Relaxed surfaces of CoPt5 (Cmmm)

Miller indices refer to the conventional cell with roughly a = 3.9 Å, b = 11.7 Å, c = 3.9 Å. A slab's termination, or an adsorbate's site, needn't be the most stable one. Unless it was free, the lattice is the bulk crystal's, which may come from another functional.

A (131) slab (4 Co and 20 Pt atoms, net moment 14 μB), relaxed in r2SCAN:
24
Lattice="5.4983 0 0 -1.4044 7.1688 0 0 0 21.0548" pbc="T T F"
Pt 4.07 3.893 7.132
Pt -0.059 1.52 7.161
Co 2.738 1.57 7.208
Pt 1.334 3.955 7.2
Pt 2.728 6.337 7.182
Pt -0.057 6.385 7.19
Co 5.492 0.004 9.365
Pt 1.359 2.313 9.359
Pt 4.112 2.375 9.403
Pt 1.346 7.15 9.404
Pt -0.023 4.797 9.468
Pt 2.728 4.825 9.473
Pt 1.387 0.79 11.587
Pt 4.135 0.762 11.582
Pt 2.751 3.212 11.652
Pt 0.006 3.275 11.696
Co 1.371 5.583 11.69
Pt 4.112 5.606 11.651
Co 4.124 4.018 13.847
Pt 0.031 1.633 13.855
Pt 2.793 1.695 13.923
Pt 1.423 4.067 13.894
Pt 0.018 6.371 13.865
Pt 2.731 6.419 13.873

A (131) slab with H added as an adsorbate (8 Co, 1 H and 40 Pt atoms, net moment 27.1 μB), relaxed in r2SCAN with the first 24 atoms held:
49
Lattice="4.094 7.1688 0 -6.9027 7.1688 0 0 0 21.0548" pbc="T T F"
Pt -0.059 1.52 5.911
Pt -1.429 3.893 5.882
Pt 1.334 3.955 5.95
Pt -2.771 6.337 5.932
Pt 2.728 6.337 5.932
Pt -5.556 6.385 5.94
Pt -0.057 6.385 5.94
Pt -1.463 8.689 5.911
Pt -2.833 11.061 5.882
Pt -0.07 11.123 5.95
Co -4.164 8.738 5.958
Co 1.334 8.738 5.958
Co -1.411 7.173 8.115
Co 4.087 7.173 8.115
Pt -5.544 9.482 8.109
Pt -0.045 9.482 8.109
Pt -1.387 2.375 8.153
Pt -2.77 4.825 8.223
Pt -0.023 4.797 8.218
Pt 2.728 4.825 8.223
Pt -4.152 7.15 8.154
Pt 1.346 7.15 8.154
Pt -2.791 9.544 8.153
Pt -1.427 11.966 8.218
Pt -2.771 7.929 10.348
Pt 2.737 7.922 10.327
Pt -0.02 7.951 10.331
Pt -2.746 3.204 10.399
Pt 0.009 3.266 10.444
Co -4.127 5.574 10.439
Pt -1.39 5.6 10.4
Co 1.377 5.567 10.44
Pt -5.51 7.951 10.355
Pt -4.15 10.358 10.404
Pt -1.4 10.431 10.447
Pt -2.788 12.76 10.404
Pt 0.015 1.616 12.604
Co -1.372 4.007 12.591
Pt 1.427 4.051 12.642
Pt -5.486 6.346 12.619
Pt -2.759 6.391 12.626
Pt 0.022 6.352 12.612
Pt 2.73 6.403 12.622
Pt -1.359 8.775 12.607
Co -2.774 11.173 12.593
Pt 0.019 11.217 12.644
Pt 1.388 8.846 12.669
Pt -4.11 8.82 12.763
H -4.069 8.87 14.304

A (131) slab with H added as an adsorbate (8 Co, 1 H and 40 Pt atoms, net moment 27.1 μB), relaxed in r2SCAN with the first 24 atoms held:
49
Lattice="4.094 7.1688 0 -6.9027 7.1688 0 0 0 21.0548" pbc="T T F"
Pt -0.059 1.52 5.911
Pt -1.429 3.893 5.882
Pt 1.334 3.955 5.95
Pt -2.771 6.337 5.932
Pt 2.728 6.337 5.932
Pt -5.556 6.385 5.94
Pt -0.057 6.385 5.94
Pt -1.463 8.689 5.911
Pt -2.833 11.061 5.882
Pt -0.07 11.123 5.95
Co -4.164 8.738 5.958
Co 1.334 8.738 5.958
Co -1.411 7.173 8.115
Co 4.087 7.173 8.115
Pt -5.544 9.482 8.109
Pt -0.045 9.482 8.109
Pt -1.387 2.375 8.153
Pt -2.77 4.825 8.223
Pt -0.023 4.797 8.218
Pt 2.728 4.825 8.223
Pt -4.152 7.15 8.154
Pt 1.346 7.15 8.154
Pt -2.791 9.544 8.153
Pt -1.427 11.966 8.218
Pt -2.767 7.931 10.33
Pt 2.733 7.936 10.339
Pt -5.524 7.967 10.341
Pt -0.003 7.963 10.346
Pt -2.746 3.212 10.41
Co -4.126 5.585 10.439
Pt -1.384 5.607 10.4
Co 1.37 5.582 10.44
Pt -4.155 10.382 10.399
Pt -1.399 10.443 10.44
Pt -2.791 12.777 10.399
Pt 0.001 3.272 10.455
Co -1.385 4.067 12.6
Pt 1.425 4.072 12.645
Pt -5.481 6.375 12.615
Pt -2.774 6.416 12.625
Pt 0.016 6.368 12.62
Pt 2.735 6.396 12.624
Pt -1.389 8.798 12.603
Co -2.781 11.193 12.593
Pt -0.008 11.244 12.643
Pt 0.06 1.625 12.657
Pt 1.331 8.84 12.723
Pt -4.112 8.863 12.663
H -1.356 2.163 13.602

A (131) slab with H added as an adsorbate (8 Co, 1 H and 40 Pt atoms, net moment 27.4 μB), relaxed in r2SCAN with the first 24 atoms held:
49
Lattice="4.094 7.1688 0 -6.9027 7.1688 0 0 0 21.0548" pbc="T T F"
Pt -0.059 1.52 5.911
Pt -1.429 3.893 5.882
Pt 1.334 3.955 5.95
Pt -2.771 6.337 5.932
Pt 2.728 6.337 5.932
Pt -5.556 6.385 5.94
Pt -0.057 6.385 5.94
Pt -1.463 8.689 5.911
Pt -2.833 11.061 5.882
Pt -0.07 11.123 5.95
Co -4.164 8.738 5.958
Co 1.334 8.738 5.958
Co -1.411 7.173 8.115
Co 4.087 7.173 8.115
Pt -5.544 9.482 8.109
Pt -0.045 9.482 8.109
Pt -1.387 2.375 8.153
Pt -2.77 4.825 8.223
Pt -0.023 4.797 8.218
Pt 2.728 4.825 8.223
Pt -4.152 7.15 8.154
Pt 1.346 7.15 8.154
Pt -2.791 9.544 8.153
Pt -1.427 11.966 8.218
Pt -2.768 7.931 10.338
Pt 2.734 7.93 10.327
Pt -5.515 7.958 10.343
Pt -0.018 7.956 10.331
Pt -2.748 3.21 10.401
Pt 0.007 3.277 10.441
Co -4.126 5.585 10.448
Pt -1.394 5.606 10.408
Co 1.375 5.578 10.436
Pt -4.148 10.372 10.41
Pt -1.398 10.442 10.443
Pt -2.783 12.774 10.409
Pt 0.013 1.649 12.603
Co -1.374 4.019 12.595
Pt 1.418 4.076 12.646
Pt -5.51 6.356 12.65
Pt 0.024 6.375 12.613
Pt 2.728 6.424 12.623
Pt -1.358 8.806 12.6
Co -2.773 11.19 12.6
Pt 0.019 11.218 12.647
Pt -2.73 6.396 12.66
Pt -4.112 8.894 12.708
Pt 1.389 8.858 12.673
H -4.112 7.214 13.561

A (131) slab with CO added as an adsorbate (1 C, 8 Co, 1 O and 40 Pt atoms, net moment 27.2 μB), relaxed in r2SCAN with the first 24 atoms held:
50
Lattice="4.094 7.1688 0 -6.9027 7.1688 0 0 0 21.0548" pbc="T T F"
Pt -0.059 1.52 5.911
Pt -1.429 3.893 5.882
Pt 1.334 3.955 5.95
Pt -2.771 6.337 5.932
Pt 2.728 6.337 5.932
Pt -5.556 6.385 5.94
Pt -0.057 6.385 5.94
Pt -1.463 8.689 5.911
Pt -2.833 11.061 5.882
Pt -0.07 11.123 5.95
Co -4.164 8.738 5.958
Co 1.334 8.738 5.958
Co -1.411 7.173 8.115
Co 4.087 7.173 8.115
Pt -5.544 9.482 8.109
Pt -0.045 9.482 8.109
Pt -1.387 2.375 8.153
Pt -2.77 4.825 8.223
Pt -0.023 4.797 8.218
Pt 2.728 4.825 8.223
Pt -4.152 7.15 8.154
Pt 1.346 7.15 8.154
Pt -2.791 9.544 8.153
Pt -1.427 11.966 8.218
Pt -2.762 7.929 10.337
Pt 2.731 7.932 10.331
Pt -2.751 3.21 10.399
Pt 0.009 3.271 10.441
Co -4.13 5.573 10.437
Pt -1.383 5.607 10.395
Co 1.375 5.583 10.437
Pt -5.496 7.963 10.361
Pt -0.039 7.977 10.354
Pt -4.148 10.37 10.416
Pt -2.785 12.773 10.394
Pt -1.407 10.424 10.462
Pt 0.021 1.628 12.612
Co -1.379 4.016 12.588
Pt 1.403 4.07 12.645
Pt -2.759 6.348 12.619
Pt -5.486 6.36 12.618
Pt 0.022 6.362 12.613
Pt 2.723 6.417 12.622
Pt 0.003 11.225 12.646
Co -2.792 11.262 12.58
Pt -1.365 8.784 12.746
Pt 1.381 8.854 12.663
Pt -4.153 8.827 12.803
C -2.745 9.002 14.197
O -2.703 9.133 15.358
